Relaxed surfaces of ZnHg3Te4 (I-42m)

Miller indices refer to the conventional cell with roughly a = 6.4 Å, c = 12.8 Å. A slab's termination, or an adsorbate's site, needn't be the most stable one. Unless it was free, the lattice is the bulk crystal's, which may come from another functional.

A (001) slab (6 Hg, 8 Te and 2 Zn atoms), relaxed in r2SCAN+rVV10:
16
Lattice="6.4125 0 0 0 6.4125 0 0 0 27.0639" pbc="T T F"
Hg 0 3.206 8.518
Te 4.648 1.259 8.711
Te 1.764 5.153 8.711
Zn 0 0 10.303
Hg 3.206 3.206 10.317
Te 1.43 1.606 11.871
Te 4.983 4.807 11.871
Hg 3.206 0 13.282
Hg 0 3.206 13.782
Te 4.636 1.6 15.193
Te 1.777 4.812 15.193
Hg 0 0 16.747
Zn 3.206 3.206 16.761
Te 1.442 1.947 18.353
Te 4.971 4.466 18.353
Hg 3.206 0 18.546

A (001) slab (6 Hg, 8 Te and 2 Zn atoms), relaxed in r2SCAN+rVV10 with the first 8 atoms held:
16
Lattice="6.4125 0 0 0 6.4125 0 0 0 25.5338" pbc="T T F"
Hg 3.206 0 10.331
Hg 0 3.206 10.331
Te 4.727 1.685 12.002
Te 1.685 4.727 12.002
Hg 0 0 13.532
Zn 3.206 3.206 13.532
Te 1.685 1.685 15.062
Te 4.727 4.727 15.062
Hg 3.206 3.206 5.389
Zn 0 0 8.563
Te 1.733 1.733 8.58
Te 4.679 4.679 8.58
Hg 3.206 0 16.769
Hg 0 3.206 16.769
Te 5.426 0.987 18.377
Te 0.987 5.426 18.377

A (110) slab (9 Hg, 12 Te and 3 Zn atoms), relaxed in r2SCAN+rVV10 with the first 8 atoms held:
24
Lattice="7.8451 0 0 -2.6035 7.4005 0 0 0 25.712" pbc="T T F"
Te 3.869 2.816 11.664
Hg 3.923 0 11.781
Hg -1.302 3.7 11.781
Te -1.355 6.516 11.897
Zn 0 0 14.048
Te -0.005 2.64 14.048
Hg 2.621 3.7 14.048
Te 2.75 6.53 14.048
Te -1.417 6.56 6.934
Te 3.748 2.902 7.174
Hg 3.566 0.228 7.849
Hg 6.21 3.961 7.849
Zn 2.673 3.663 9.434
Hg -2.48 7.313 9.405
Te 0.172 2.773 9.558
Te 2.683 6.318 9.558
Te -1.295 6.474 16.135
Te 3.94 2.766 16.374
Hg -1.188 3.648 16.44
Hg 1.406 7.311 16.44
Hg 7.478 0.26 18.024
Zn 2.301 3.927 17.985
Te 0.074 2.891 18.823
Te 2.539 6.371 18.823

A (102) slab (15 Hg, 20 Te and 5 Zn atoms), relaxed in r2SCAN+rVV10:
40
Lattice="6.4125 0 0 0 18.1224 0 0 0 23.5369" pbc="T T F"
Te 1.585 4.553 6.898
Te 1.607 9.235 7.02
Te 1.674 13.449 7.017
Te 1.415 18.107 7.148
Hg 2.857 2.262 7.816
Hg 2.824 6.868 7.771
Hg 2.832 15.832 7.82
Zn 2.873 11.323 7.863
Hg 0.213 4.555 9.33
Hg 0.171 9.062 9.427
Hg 0.183 13.595 9.377
Zn 0.123 18.115 9.425
Te 5.042 2.186 9.511
Te 4.859 11.338 9.489
Te 5.01 15.947 9.526
Te 4.878 6.791 9.624
Te 1.585 0.008 11.662
Hg 3.272 2.274 11.712
Te 1.761 4.657 11.734
Zn 3.342 6.792 11.768
Te 1.761 8.927 11.803
Hg 3.272 11.311 11.825
Hg 3.28 15.853 11.768
Te 1.585 13.576 11.875
Te 4.878 6.794 13.913
Te 4.859 2.246 14.048
Te 5.042 11.398 14.026
Te 5.01 15.759 14.011
Hg 0.171 4.522 14.11
Zn 0.123 13.592 14.112
Hg 0.213 9.029 14.207
Hg 0.183 18.112 14.16
Zn 2.873 2.261 15.674
Hg 2.857 11.323 15.721
Hg 2.832 15.875 15.717
Hg 2.824 6.717 15.766
Te 1.415 13.599 16.389
Te 1.674 0.136 16.52
Te 1.607 4.35 16.517
Te 1.585 9.031 16.639

A (101) slab (18 Hg, 24 Te and 6 Zn atoms), relaxed in r2SCAN+rVV10:
48
Lattice="6.4125 0 0 0 14.32 0 0 0 31.4609" pbc="T T F"
Te 1.165 10.828 7.58
Te 4.503 3.4 7.814
Hg 0.032 5.087 8.357
Hg 3.133 9.859 8.973
Te 4.713 13.368 9.033
Hg 6.027 1.421 9.232
Te 2.01 6.551 9.313
Zn 0.076 11.56 9.799
Zn 3.223 4.283 9.98
Te 5.084 9.384 10.746
Te 1.747 2.217 10.774
Hg 3.357 14.146 11.306
Hg 0.173 6.904 11.451
Te 1.499 12.145 11.988
Te 4.765 4.883 12.066
Hg 3.272 10.086 12.785
Hg 0.049 2.762 12.999
Te 4.707 0.673 13.661
Te 1.531 7.971 13.677
Hg 3.215 5.818 14.25
Hg 0.003 12.81 14.271
Te 1.751 3.519 15.092
Te 4.862 10.614 15.084
Zn 3.204 1.408 15.706
Zn 6.41 8.586 15.755
Te 4.958 6.475 16.369
Te 1.656 13.7 16.377
Hg 0.009 4.175 17.211
Hg 3.209 11.503 17.19
Te 4.737 2.023 17.784
Te 1.501 9.32 17.8
Hg 3.255 7.232 18.462
Hg 0.065 14.228 18.676
Te 1.558 5.111 19.395
Te 4.706 12.168 19.473
Hg 3.379 3.09 20.01
Hg 0.15 10.168 20.155
Te 1.878 0.61 20.715
Te 4.953 7.777 20.687
Zn 0.017 5.711 21.481
Zn 3.282 12.754 21.662
Te 5.217 3.443 22.148
Hg 2.82 8.573 22.229
Te 1.507 10.946 22.428
Hg 6.339 0.135 22.488
Hg 3.239 4.906 23.104
Te 1.296 6.593 23.647
Te 4.371 13.486 23.881
